Relaxed structures from a DFT study of Ru on W's site in free-standing monolayer 2H-WS2

They can include metastable forms and reference structures, such as a clean host or a free molecule. Learned potentials proposed many of the starting structures, and made any amorphous part.

A slab (RuS162W80, charge +1, net moment 1 μB), relaxed in r2SCAN+rVV10:
243
Lattice="28.5298 0 0 -14.2649 24.7075 0 0 0 19" pbc="T T F"
S 6.36 1.837 7.936
S 9.52 1.834 7.937
S 12.685 1.833 7.937
S 15.851 1.832 7.937
S 19.019 1.83 7.937
S 22.189 1.827 7.938
S 25.371 1.815 7.944
S 3.204 1.85 7.932
S -1.572 4.561 7.937
S 1.593 4.582 7.926
S 4.771 4.589 7.936
S 7.937 4.582 7.937
S 11.103 4.58 7.937
S 14.27 4.578 7.937
S 17.437 4.577 7.937
S 20.607 4.573 7.938
S 23.78 4.565 7.939
S -3.166 7.309 7.939
S 0.004 7.316 7.939
S 3.177 7.322 7.937
S 6.349 7.328 7.937
S 9.518 7.326 7.937
S 12.686 7.324 7.937
S 15.854 7.323 7.937
S 19.023 7.32 7.937
S 22.193 7.316 7.937
S -4.754 10.06 7.938
S -1.586 10.06 7.938
S 1.586 10.063 7.938
S 4.758 10.067 7.937
S 7.929 10.069 7.937
S 11.1 10.069 7.937
S 14.269 10.068 7.937
S 17.437 10.067 7.937
S 20.606 10.064 7.938
S -6.342 12.81 7.938
S -3.172 12.808 7.938
S -0.002 12.807 7.938
S 3.168 12.809 7.937
S 6.34 12.81 7.937
S 9.512 12.812 7.937
S 12.682 12.813 7.937
S 15.851 12.814 7.937
S 19.019 12.813 7.938
S -7.93 15.56 7.938
S -4.759 15.556 7.938
S -1.589 15.554 7.938
S 1.581 15.553 7.938
S 4.75 15.552 7.937
S 7.921 15.552 7.937
S 11.094 15.555 7.937
S 14.264 15.559 7.937
S 17.431 15.561 7.938
S -9.518 18.311 7.939
S -6.344 18.305 7.938
S -3.175 18.302 7.938
S -0.005 18.3 7.938
S 3.163 18.298 7.937
S 6.331 18.295 7.937
S 9.5 18.292 7.937
S 12.677 18.303 7.937
S 15.843 18.311 7.939
S -4.757 21.05 7.938
S -1.588 21.047 7.937
S 1.579 21.045 7.937
S 4.745 21.043 7.937
S 7.906 21.036 7.936
S 11.067 21.029 7.937
S -11.101 21.066 7.936
S -7.927 21.053 7.939
S 14.257 21.064 7.943
S -9.5 23.796 7.926
S -6.335 23.798 7.937
S -3.168 23.794 7.937
S -0.001 23.793 7.937
S 3.164 23.791 7.937
S 6.327 23.789 7.938
S 9.48 23.777 7.937
S 12.621 23.759 7.932
S 0.027 1.774 7.988
S -12.715 23.844 7.988
W 3.221 0.036 9.5
W 6.346 0.005 9.5
W 9.515 0.004 9.5
W 12.681 0.002 9.5
W 15.848 0.001 9.5
W 19.012 0 9.501
W 22.175 -0.002 9.502
W -1.567 2.738 9.501
W 11.103 2.749 9.5
W 14.268 2.748 9.5
W 17.436 2.747 9.5
W 20.605 2.743 9.501
W 23.779 2.734 9.502
W 1.642 2.772 9.5
W 4.78 2.76 9.5
W 7.94 2.752 9.5
W -3.163 5.476 9.501
W 0.009 5.482 9.5
W 3.177 5.493 9.5
W 6.353 5.5 9.5
W 9.52 5.496 9.5
W 12.686 5.494 9.5
W 15.854 5.493 9.5
W 19.023 5.49 9.5
W 22.194 5.485 9.501
W -4.753 8.228 9.5
W -1.583 8.229 9.5
W 1.59 8.233 9.5
W 4.761 8.238 9.5
W 7.932 8.241 9.5
W 11.101 8.24 9.5
W 14.27 8.239 9.5
W 17.438 8.237 9.5
W 20.608 8.233 9.5
W -6.34 10.978 9.5
W -3.17 10.976 9.5
W 0 10.976 9.5
W 3.171 10.979 9.5
W 6.343 10.981 9.5
W 9.514 10.983 9.5
W 12.684 10.983 9.5
W 15.852 10.983 9.5
W 19.021 10.982 9.5
W -7.927 13.728 9.5
W -4.758 13.725 9.5
W -1.588 13.723 9.5
W 1.583 13.723 9.5
W 4.753 13.723 9.5
W 7.925 13.724 9.5
W 11.096 13.726 9.5
W 14.265 13.728 9.5
W 17.434 13.73 9.5
W -9.515 16.478 9.5
W -6.344 16.474 9.5
W -3.174 16.471 9.5
W -0.004 16.469 9.5
W 3.165 16.468 9.5
W 6.335 16.466 9.5
W 9.506 16.465 9.5
W 12.678 16.473 9.5
W 15.847 16.478 9.5
W -11.104 19.23 9.5
W -7.93 19.222 9.5
W -4.759 19.219 9.5
W -1.589 19.217 9.5
W 1.579 19.215 9.5
W 4.747 19.213 9.5
W 7.914 19.209 9.501
W 11.086 19.205 9.501
W 14.257 19.226 9.501
W 9.485 21.948 9.502
W -12.677 21.981 9.501
W -9.513 21.974 9.5
W -6.34 21.968 9.5
W -3.171 21.964 9.5
W -0.004 21.962 9.5
W 3.163 21.961 9.5
W 6.328 21.957 9.501
W 12.639 21.955 9.502
Ru 14.131 24.631 9.501
W 11.068 24.676 9.502
S 0.028 1.775 11.014
S -12.714 23.844 11.014
S 6.36 1.837 11.064
S 9.52 1.834 11.064
S 12.685 1.833 11.064
S 15.851 1.832 11.063
S 19.018 1.83 11.063
S 22.189 1.828 11.065
S 25.371 1.816 11.06
S 3.205 1.85 11.068
S -1.572 4.562 11.065
S 1.593 4.582 11.074
S 4.771 4.589 11.064
S 7.937 4.582 11.063
S 11.103 4.58 11.064
S 14.27 4.578 11.063
S 17.437 4.577 11.063
S 20.607 4.574 11.063
S 23.779 4.566 11.062
S -3.166 7.31 11.062
S 0.004 7.316 11.062
S 3.177 7.322 11.063
S 6.349 7.328 11.064
S 9.518 7.326 11.064
S 12.686 7.324 11.063
S 15.854 7.323 11.063
S 19.023 7.32 11.063
S 22.193 7.316 11.063
S -4.754 10.06 11.062
S -1.586 10.06 11.063
S 1.586 10.063 11.063
S 4.758 10.067 11.063
S 7.929 10.069 11.064
S 11.1 10.069 11.063
S 14.269 10.068 11.063
S 17.437 10.067 11.063
S 20.606 10.064 11.063
S -6.342 12.81 11.063
S -3.172 12.808 11.063
S -0.002 12.807 11.063
S 3.168 12.809 11.063
S 6.34 12.81 11.063
S 9.512 12.812 11.063
S 12.682 12.813 11.063
S 15.851 12.814 11.063
S 19.019 12.813 11.063
S -7.93 15.56 11.062
S -4.759 15.556 11.063
S -1.589 15.554 11.063
S 1.581 15.553 11.063
S 4.75 15.552 11.063
S 7.921 15.552 11.064
S 11.094 15.555 11.063
S 14.264 15.559 11.063
S 17.431 15.561 11.063
S -9.518 18.311 11.062
S -6.344 18.305 11.063
S -3.175 18.302 11.063
S -0.005 18.3 11.063
S 3.163 18.298 11.063
S 6.331 18.295 11.064
S 9.5 18.292 11.064
S 12.677 18.302 11.064
S 15.844 18.311 11.062
S -4.757 21.05 11.063
S -1.588 21.047 11.063
S 1.579 21.045 11.063
S 4.744 21.043 11.064
S 7.906 21.036 11.067
S 11.067 21.028 11.066
S -11.1 21.065 11.064
S -7.927 21.053 11.061
S 14.258 21.064 11.059
S -9.5 23.796 11.074
S -6.336 23.798 11.063
S -3.168 23.794 11.063
S -0.001 23.793 11.063
S 3.164 23.791 11.064
S 6.326 23.789 11.064
S 9.48 23.777 11.067
S 12.621 23.758 11.072

A slab (RuS72W35), relaxed in rev-vdW-DF2:
108
Lattice="19.0394 0 0 -9.5197 16.4886 0 0 0 19" pbc="T T F"
S 6.382 1.841 7.926
S 9.534 1.834 7.927
S 12.698 1.826 7.925
S 15.883 1.808 7.932
S 3.251 1.877 7.91
S -1.565 4.546 7.928
S 1.6 4.579 7.907
S 4.785 4.607 7.927
S 7.951 4.591 7.928
S 11.119 4.583 7.928
S 14.291 4.567 7.93
S -3.171 7.315 7.931
S -0.001 7.313 7.933
S 3.173 7.325 7.928
S 6.355 7.34 7.928
S 9.528 7.338 7.928
S 12.698 7.331 7.928
S -4.77 10.085 7.931
S -1.598 10.07 7.929
S 1.572 10.065 7.929
S 4.743 10.065 7.927
S 7.93 10.084 7.926
S 11.101 10.093 7.93
S -3.187 12.831 7.932
S -0.017 12.817 7.929
S 3.143 12.807 7.924
S 6.303 12.796 7.925
S -6.366 12.86 7.928
S 9.507 12.852 7.932
S 4.713 15.549 7.924
S 7.819 15.507 7.88
S -4.755 15.585 7.906
S -1.59 15.574 7.927
S 1.569 15.564 7.926
S 0.06 1.726 8.004
S -7.996 15.678 8.004
W 6.348 0.001 9.503
W 9.516 -0.001 9.504
W 3.252 0.086 9.501
W -1.555 2.716 9.501
W 11.119 2.748 9.503
W 14.29 2.729 9.502
W 1.701 2.774 9.501
W 4.808 2.776 9.503
W 7.958 2.758 9.504
W -3.159 5.474 9.502
W 0.014 5.473 9.503
W 3.175 5.497 9.504
W 6.367 5.513 9.504
W 9.534 5.504 9.503
W 12.704 5.496 9.503
W -4.76 8.244 9.503
W -1.589 8.235 9.504
W 1.585 8.235 9.505
W 4.757 8.241 9.505
W 7.94 8.256 9.504
W 11.112 8.254 9.503
W -6.358 11.016 9.502
W -3.182 10.995 9.504
W -0.014 10.984 9.505
W 3.156 10.981 9.505
W 6.33 10.976 9.503
W 9.509 11.011 9.502
W -1.596 13.743 9.504
W 1.568 13.731 9.504
W 4.721 13.718 9.503
W 7.871 13.734 9.501
W -7.945 13.784 9.5
W -4.773 13.764 9.502
Ru 9.267 16.344 9.499
W 6.31 16.439 9.501
W 3.151 16.482 9.502
S 0.059 1.725 10.996
S -7.997 15.678 10.995
S 6.381 1.841 11.08
S 9.534 1.834 11.079
S 12.699 1.826 11.079
S 15.884 1.807 11.07
S 3.249 1.876 11.093
S -1.566 4.544 11.076
S 1.599 4.576 11.098
S 4.785 4.606 11.08
S 7.951 4.59 11.08
S 11.119 4.583 11.078
S 14.291 4.566 11.074
S -3.172 7.314 11.076
S -0.002 7.312 11.076
S 3.173 7.324 11.081
S 6.356 7.34 11.08
S 9.529 7.338 11.078
S 12.697 7.331 11.078
S -4.772 10.085 11.076
S -1.599 10.069 11.08
S 1.572 10.065 11.081
S 4.745 10.066 11.081
S 7.931 10.085 11.08
S 11.1 10.094 11.075
S -3.188 12.831 11.075
S -0.017 12.818 11.08
S 3.144 12.808 11.084
S 6.304 12.797 11.08
S -6.367 12.861 11.075
S 9.507 12.853 11.07
S 7.82 15.508 11.12
S -4.757 15.585 11.097
S -1.591 15.575 11.08
S 1.57 15.565 11.081
S 4.715 15.55 11.08

A slab (RuS162W80), relaxed in r2SCAN+rVV10:
243
Lattice="28.5298 0 0 -14.2649 24.7075 0 0 0 19" pbc="T T F"
S 6.38 1.842 7.938
S 9.53 1.835 7.938
S 12.69 1.832 7.939
S 15.853 1.83 7.94
S 19.018 1.827 7.94
S 22.189 1.821 7.938
S 25.377 1.803 7.945
S 3.25 1.876 7.922
S -1.558 4.537 7.94
S 1.605 4.574 7.92
S 4.785 4.605 7.938
S 7.947 4.588 7.938
S 11.11 4.582 7.939
S 14.275 4.579 7.939
S 17.442 4.575 7.939
S 20.612 4.569 7.94
S 23.788 4.555 7.942
S -3.158 7.297 7.942
S 0.009 7.305 7.943
S 3.18 7.324 7.939
S 6.354 7.336 7.938
S 9.523 7.33 7.939
S 12.691 7.327 7.939
S 15.859 7.324 7.939
S 19.028 7.319 7.939
S 22.199 7.31 7.94
S -4.751 10.054 7.941
S -1.583 10.053 7.941
S 1.586 10.06 7.94
S 4.758 10.069 7.939
S 7.932 10.074 7.939
S 11.103 10.073 7.939
S 14.272 10.072 7.939
S 17.441 10.069 7.939
S 20.61 10.063 7.94
S -6.342 12.81 7.94
S -3.173 12.804 7.941
S -0.005 12.804 7.941
S 3.165 12.807 7.939
S 6.337 12.81 7.939
S 9.511 12.814 7.939
S 12.683 12.817 7.939
S 15.853 12.819 7.939
S 19.02 12.817 7.94
S 1.575 15.55 7.94
S 4.744 15.549 7.939
S 7.915 15.549 7.938
S -7.933 15.566 7.941
S -4.762 15.557 7.941
S -1.593 15.552 7.94
S 11.091 15.557 7.939
S 14.263 15.566 7.939
S 17.43 15.57 7.939
S -9.524 18.324 7.941
S -6.35 18.31 7.94
S -3.179 18.302 7.941
S -0.011 18.297 7.94
S 3.155 18.294 7.939
S 6.32 18.289 7.939
S 9.488 18.285 7.938
S 12.671 18.306 7.937
S 15.839 18.323 7.941
S -1.591 21.045 7.94
S 1.573 21.042 7.94
S 4.734 21.037 7.939
S 7.89 21.027 7.935
S 11.046 21.014 7.936
S -11.114 21.089 7.939
S -7.934 21.063 7.943
S -4.76 21.051 7.94
S 14.249 21.076 7.945
S 12.561 23.724 7.896
S -9.501 23.81 7.919
S -6.332 23.8 7.939
S -3.166 23.793 7.94
S -0.003 23.791 7.94
S 3.158 23.788 7.939
S 6.314 23.782 7.938
S 9.457 23.767 7.937
S 0.059 1.723 8.015
S -12.743 23.898 8.015
W 6.349 0.005 9.501
W 9.519 0.005 9.502
W 12.683 0.002 9.503
W 15.845 -0.001 9.503
W 3.251 0.09 9.5
W -1.551 2.712 9.5
W 14.272 2.748 9.503
W 17.437 2.745 9.503
W 20.607 2.739 9.502
W 23.782 2.722 9.501
W 1.703 2.77 9.5
W 4.806 2.775 9.501
W 7.954 2.757 9.502
W 11.111 2.751 9.502
W -3.151 5.461 9.501
W 0.02 5.466 9.501
W 3.179 5.497 9.501
W 6.365 5.51 9.502
W 9.528 5.501 9.502
W 12.692 5.497 9.502
W 15.859 5.493 9.502
W 19.027 5.488 9.502
W 22.2 5.478 9.502
W -4.746 8.22 9.502
W -1.578 8.221 9.502
W 1.593 8.23 9.502
W 4.764 8.242 9.502
W 7.938 8.247 9.502
W 11.107 8.244 9.502
W 14.275 8.242 9.502
W 17.443 8.238 9.501
W 20.613 8.231 9.502
W -6.337 10.977 9.502
W -3.168 10.971 9.503
W 0 10.972 9.503
W 3.17 10.978 9.503
W 6.343 10.983 9.502
W 9.516 10.986 9.502
W 12.687 10.987 9.501
W 15.856 10.987 9.501
W 19.024 10.984 9.501
W -7.927 13.732 9.502
W -4.758 13.724 9.503
W -1.59 13.721 9.503
W 1.579 13.72 9.503
W 4.749 13.721 9.503
W 7.922 13.723 9.502
W 11.096 13.729 9.502
W 14.266 13.734 9.501
W 17.435 13.736 9.501
W -9.519 16.488 9.501
W -6.347 16.478 9.502
W -3.177 16.47 9.503
W -0.009 16.467 9.503
W 3.159 16.464 9.503
W 6.328 16.462 9.502
W 9.499 16.462 9.502
W 12.675 16.477 9.501
W 15.844 16.487 9.501
W -11.111 19.248 9.501
W -7.935 19.231 9.502
W -4.763 19.221 9.503
W -1.593 19.215 9.503
W 1.573 19.211 9.503
W 4.738 19.207 9.503
W 7.902 19.202 9.502
W 11.072 19.196 9.501
W 14.248 19.235 9.5
W 9.466 21.936 9.501
W -12.691 22.008 9.5
W -9.521 21.992 9.501
W -6.341 21.973 9.502
W -3.173 21.963 9.503
W -0.007 21.96 9.503
W 3.155 21.957 9.503
W 6.315 21.95 9.502
W 12.612 21.953 9.5
Ru 14.012 24.561 9.499
W 4.741 24.703 9.503
W 7.896 24.698 9.502
W 11.053 24.654 9.5
S 0.059 1.722 10.984
S -12.744 23.898 10.983
S 6.379 1.842 11.065
S 9.53 1.835 11.066
S 12.689 1.833 11.066
S 15.853 1.831 11.066
S 19.019 1.828 11.065
S 22.19 1.821 11.065
S 25.378 1.802 11.056
S 3.249 1.876 11.078
S -1.558 4.536 11.062
S 1.605 4.573 11.082
S 4.785 4.604 11.065
S 7.947 4.588 11.065
S 11.11 4.582 11.065
S 14.275 4.579 11.065
S 17.442 4.576 11.065
S 20.612 4.57 11.064
S 23.788 4.555 11.061
S -3.158 7.296 11.062
S 0.009 7.304 11.061
S 3.18 7.323 11.065
S 6.354 7.336 11.066
S 9.523 7.33 11.065
S 12.691 7.327 11.065
S 15.859 7.325 11.064
S 19.028 7.319 11.064
S 22.199 7.31 11.064
S -4.751 10.054 11.063
S -1.583 10.053 11.064
S 1.586 10.06 11.065
S 4.758 10.069 11.066
S 7.932 10.073 11.066
S 11.103 10.073 11.065
S 14.272 10.072 11.064
S 17.441 10.07 11.064
S 20.609 10.063 11.063
S -6.342 12.81 11.064
S -3.174 12.804 11.064
S -0.005 12.804 11.065
S 3.165 12.807 11.066
S 6.337 12.81 11.066
S 9.512 12.814 11.065
S 12.684 12.817 11.064
S 15.852 12.819 11.063
S 19.02 12.817 11.063
S 1.575 15.55 11.065
S 4.744 15.549 11.066
S 7.915 15.549 11.066
S -7.934 15.566 11.063
S -4.763 15.557 11.064
S -1.593 15.552 11.065
S 11.092 15.557 11.064
S 14.263 15.566 11.063
S 17.43 15.57 11.063
S -9.525 18.324 11.061
S -6.351 18.31 11.064
S -3.179 18.302 11.065
S -0.011 18.297 11.066
S 3.155 18.293 11.066
S 6.321 18.289 11.066
S 9.489 18.286 11.066
S 12.672 18.306 11.064
S 15.838 18.324 11.06
S -1.592 21.045 11.066
S 1.573 21.041 11.066
S 4.734 21.037 11.067
S 7.891 21.027 11.069
S 11.047 21.015 11.065
S -11.115 21.09 11.062
S -7.935 21.064 11.06
S -4.76 21.051 11.065
S 14.249 21.076 11.055
S 12.562 23.724 11.104
S -9.502 23.81 11.082
S -6.333 23.801 11.065
S -3.167 23.794 11.066
S -0.003 23.791 11.067
S 3.159 23.788 11.067
S 6.315 23.782 11.066
S 9.458 23.767 11.065

A slab (RuS72W35, charge -1, net moment 1 μB), relaxed in rev-vdW-DF2:
108
Lattice="19.0394 0 0 -9.5197 16.4886 0 0 0 19" pbc="T T F"
S 6.373 1.836 7.926
S 9.53 1.832 7.925
S 12.699 1.827 7.924
S 15.882 1.818 7.931
S 3.231 1.865 7.915
S -1.57 4.566 7.92
S 1.595 4.589 7.902
S 4.778 4.6 7.925
S 7.946 4.587 7.926
S 11.117 4.582 7.926
S 14.291 4.572 7.929
S -3.17 7.323 7.926
S 0 7.322 7.928
S 3.174 7.328 7.924
S 6.352 7.337 7.925
S 9.527 7.336 7.927
S 12.698 7.331 7.926
S -4.765 10.084 7.928
S -1.593 10.074 7.924
S 1.576 10.07 7.924
S 4.749 10.071 7.925
S 7.932 10.082 7.925
S 11.107 10.088 7.931
S -6.351 12.847 7.916
S -3.182 12.829 7.931
S -0.012 12.82 7.924
S 3.149 12.81 7.92
S 6.316 12.808 7.926
S 9.512 12.839 7.931
S 7.824 15.511 7.87
S -4.762 15.579 7.908
S -1.592 15.573 7.926
S 1.573 15.566 7.925
S 4.727 15.554 7.925
S 0.048 1.758 7.997
S -8.022 15.662 8.019
W 9.516 -0.001 9.5
W 3.241 0.07 9.501
W -1.57 2.748 9.499
W 11.116 2.747 9.5
W 14.29 2.733 9.499
W 1.691 2.792 9.5
W 4.795 2.767 9.501
W 7.952 2.754 9.5
W -3.157 5.489 9.499
W 0.011 5.485 9.499
W 3.17 5.5 9.5
W 6.361 5.509 9.5
W 9.53 5.502 9.5
W 12.703 5.497 9.5
W -4.757 8.245 9.5
W -1.587 8.242 9.5
W 1.586 8.241 9.5
W 4.759 8.243 9.5
W 7.937 8.25 9.5
W 11.113 8.251 9.5
W -6.346 11.015 9.501
W -3.177 10.994 9.501
W -0.009 10.989 9.5
W 3.16 10.985 9.5
W 6.334 10.984 9.5
W 9.513 11.005 9.501
W -7.929 13.733 9.502
W -1.592 13.741 9.501
W 1.572 13.732 9.5
W 4.727 13.721 9.5
W 7.896 13.724 9.501
W -4.77 13.757 9.502
Ru 9.26 16.406 9.501
W -3.178 16.485 9.501
W 3.157 16.483 9.5
W 6.317 16.455 9.5
S 0.047 1.759 11.003
S -8.023 15.663 10.983
S 6.373 1.837 11.076
S 9.53 1.832 11.075
S 12.699 1.827 11.075
S 15.882 1.818 11.068
S 3.231 1.866 11.087
S -1.57 4.566 11.078
S 1.594 4.589 11.097
S 4.777 4.601 11.075
S 7.946 4.587 11.074
S 11.117 4.582 11.073
S 14.292 4.572 11.069
S -3.17 7.323 11.073
S 0 7.322 11.071
S 3.173 7.328 11.075
S 6.352 7.337 11.075
S 9.527 7.335 11.074
S 12.699 7.33 11.074
S -4.765 10.083 11.074
S -1.593 10.073 11.076
S 1.576 10.07 11.076
S 4.749 10.071 11.076
S 7.932 10.081 11.076
S 11.106 10.088 11.072
S -6.351 12.847 11.087
S -3.182 12.829 11.072
S -0.012 12.819 11.077
S 3.149 12.81 11.08
S 6.316 12.808 11.075
S 9.511 12.839 11.071
S 7.825 15.512 11.13
S -4.762 15.579 11.095
S -1.592 15.573 11.076
S 1.574 15.566 11.075
S 4.727 15.554 11.075

A slab (RuS162W80, charge -1, net moment 1 μB), relaxed in r2SCAN+rVV10:
243
Lattice="28.5298 0 0 -14.2649 24.7075 0 0 0 19" pbc="T T F"
S 6.369 1.836 7.938
S 9.524 1.833 7.937
S 12.687 1.831 7.938
S 15.852 1.83 7.939
S 19.019 1.827 7.94
S 22.19 1.823 7.939
S 25.375 1.815 7.946
S 3.229 1.865 7.927
S -1.565 4.562 7.934
S 1.598 4.588 7.917
S 4.775 4.599 7.938
S 7.939 4.584 7.938
S 11.105 4.58 7.939
S 14.272 4.577 7.939
S 17.441 4.575 7.94
S 20.612 4.571 7.94
S 23.787 4.564 7.943
S -3.161 7.311 7.94
S 0.007 7.318 7.943
S 3.177 7.328 7.938
S 6.349 7.333 7.938
S 9.519 7.328 7.939
S 12.688 7.325 7.939
S 15.857 7.323 7.94
S 19.027 7.32 7.94
S 22.198 7.314 7.94
S -4.751 10.061 7.941
S -1.583 10.063 7.939
S 1.586 10.067 7.939
S 4.757 10.072 7.939
S 7.929 10.072 7.938
S 11.1 10.071 7.939
S 14.271 10.07 7.939
S 17.44 10.068 7.939
S 20.61 10.064 7.94
S -6.34 12.811 7.939
S -3.171 12.809 7.939
S -0.003 12.809 7.939
S 3.166 12.811 7.939
S 6.337 12.811 7.938
S 9.51 12.813 7.938
S 12.682 12.815 7.939
S 15.853 12.816 7.939
S 19.022 12.815 7.939
S -7.927 15.562 7.939
S -4.758 15.557 7.938
S -1.59 15.554 7.939
S 1.578 15.553 7.939
S 4.745 15.552 7.938
S 7.916 15.551 7.938
S 11.091 15.556 7.938
S 14.264 15.563 7.939
S 17.434 15.565 7.938
S -9.515 18.315 7.938
S -6.343 18.306 7.937
S -3.174 18.301 7.938
S -0.007 18.298 7.938
S 3.158 18.295 7.938
S 6.323 18.291 7.938
S 9.492 18.289 7.938
S 12.673 18.302 7.937
S 15.847 18.315 7.941
S -4.756 21.049 7.937
S -1.589 21.045 7.938
S 1.575 21.042 7.938
S 4.737 21.038 7.938
S 7.895 21.029 7.935
S 11.058 21.023 7.939
S -11.097 21.071 7.926
S -7.928 21.057 7.942
S 14.254 21.06 7.943
S 12.568 23.727 7.888
S -9.509 23.802 7.92
S -6.337 23.796 7.937
S -3.167 23.792 7.938
S -0.002 23.791 7.938
S 3.161 23.788 7.938
S 6.32 23.783 7.938
S 9.471 23.772 7.939
S 0.046 1.755 8.011
S -12.769 23.88 8.031
W 9.516 0.001 9.5
W 12.682 0 9.501
W 15.846 -0.002 9.501
W 3.24 0.072 9.5
W -1.568 2.749 9.5
W 11.106 2.748 9.501
W 14.27 2.746 9.501
W 17.437 2.744 9.502
W 20.607 2.74 9.502
W 23.782 2.729 9.501
W 1.692 2.79 9.5
W 4.792 2.767 9.5
W 7.946 2.753 9.5
W -3.152 5.479 9.501
W 0.015 5.481 9.501
W 3.171 5.501 9.501
W 6.357 5.506 9.501
W 9.522 5.497 9.501
W 12.689 5.494 9.501
W 15.857 5.492 9.502
W 19.027 5.489 9.502
W 22.198 5.484 9.502
W -4.747 8.229 9.502
W -1.58 8.233 9.502
W 1.593 8.239 9.501
W 4.761 8.245 9.501
W 7.933 8.245 9.501
W 11.103 8.241 9.501
W 14.272 8.239 9.501
W 17.442 8.237 9.502
W 20.612 8.233 9.502
W -6.336 10.98 9.502
W -3.168 10.978 9.502
W 0 10.98 9.502
W 3.17 10.983 9.502
W 6.341 10.984 9.501
W 9.514 10.985 9.501
W 12.685 10.985 9.501
W 15.855 10.985 9.501
W 19.024 10.983 9.501
W -7.924 13.73 9.501
W -4.756 13.726 9.501
W -1.588 13.725 9.502
W 1.581 13.725 9.502
W 4.75 13.724 9.502
W 7.921 13.724 9.501
W 11.095 13.728 9.501
W 14.267 13.732 9.5
W 17.437 13.733 9.5
W -9.512 16.481 9.5
W -6.342 16.475 9.5
W -3.174 16.471 9.501
W -0.006 16.469 9.501
W 3.161 16.467 9.502
W 6.329 16.464 9.501
W 9.5 16.463 9.501
W 12.676 16.473 9.5
W 15.849 16.48 9.5
W -11.096 19.241 9.499
W -7.927 19.223 9.499
W -4.758 19.219 9.5
W -1.59 19.215 9.501
W 1.576 19.212 9.501
W 4.74 19.209 9.501
W 7.904 19.203 9.501
W 11.075 19.201 9.5
W 14.254 19.227 9.5
W 9.472 21.939 9.501
W 12.636 21.939 9.5
W -12.672 21.952 9.499
W -9.518 21.981 9.499
W -6.337 21.968 9.499
W -3.171 21.962 9.5
W -0.006 21.96 9.501
W 3.157 21.957 9.501
W 6.318 21.951 9.501
Ru 14.005 24.62 9.5
W -7.923 24.704 9.5
W 4.743 24.703 9.502
W 7.902 24.699 9.501
W 11.059 24.672 9.5
S 0.046 1.755 10.988
S -12.768 23.879 10.97
S 6.369 1.835 11.062
S 9.523 1.832 11.063
S 12.686 1.831 11.064
S 15.852 1.829 11.064
S 19.019 1.827 11.064
S 22.191 1.823 11.064
S 25.375 1.815 11.056
S 3.229 1.865 11.072
S -1.564 4.562 11.068
S 1.598 4.587 11.084
S 4.775 4.599 11.062
S 7.939 4.584 11.063
S 11.105 4.579 11.063
S 14.272 4.577 11.064
S 17.441 4.575 11.064
S 20.612 4.571 11.063
S 23.787 4.563 11.059
S -3.161 7.311 11.063
S 0.008 7.317 11.06
S 3.178 7.327 11.064
S 6.35 7.333 11.064
S 9.519 7.327 11.063
S 12.688 7.325 11.063
S 15.857 7.323 11.064
S 19.027 7.32 11.064
S 22.198 7.314 11.064
S -4.751 10.061 11.063
S -1.583 10.063 11.064
S 1.586 10.067 11.065
S 4.757 10.071 11.064
S 7.929 10.072 11.064
S 11.101 10.071 11.063
S 14.271 10.07 11.063
S 17.44 10.069 11.063
S 20.609 10.065 11.063
S -6.34 12.812 11.063
S -3.172 12.809 11.064
S -0.003 12.809 11.064
S 3.166 12.811 11.065
S 6.337 12.811 11.064
S 9.51 12.813 11.063
S 12.683 12.816 11.063
S 15.853 12.817 11.062
S 19.021 12.815 11.062
S -7.928 15.563 11.061
S -4.759 15.557 11.063
S -1.59 15.555 11.064
S 1.577 15.553 11.065
S 4.746 15.552 11.065
S 7.916 15.551 11.064
S 11.092 15.556 11.062
S 14.265 15.563 11.061
S 17.434 15.566 11.061
S -9.515 18.315 11.061
S -6.344 18.306 11.062
S -3.175 18.302 11.063
S -0.008 18.299 11.064
S 3.158 18.296 11.065
S 6.323 18.291 11.065
S 9.493 18.289 11.064
S 12.673 18.303 11.062
S 15.847 18.315 11.058
S -4.757 21.049 11.063
S -1.59 21.045 11.063
S 1.575 21.042 11.064
S 4.737 21.038 11.065
S 7.895 21.029 11.067
S 11.059 21.023 11.062
S -11.097 21.071 11.073
S -7.929 21.057 11.057
S 14.255 21.06 11.056
S 12.568 23.727 11.112
S -9.509 23.801 11.079
S -6.337 23.796 11.062
S -3.168 23.792 11.063
S -0.003 23.79 11.064
S 3.16 23.788 11.064
S 6.321 23.783 11.064
S 9.471 23.772 11.062
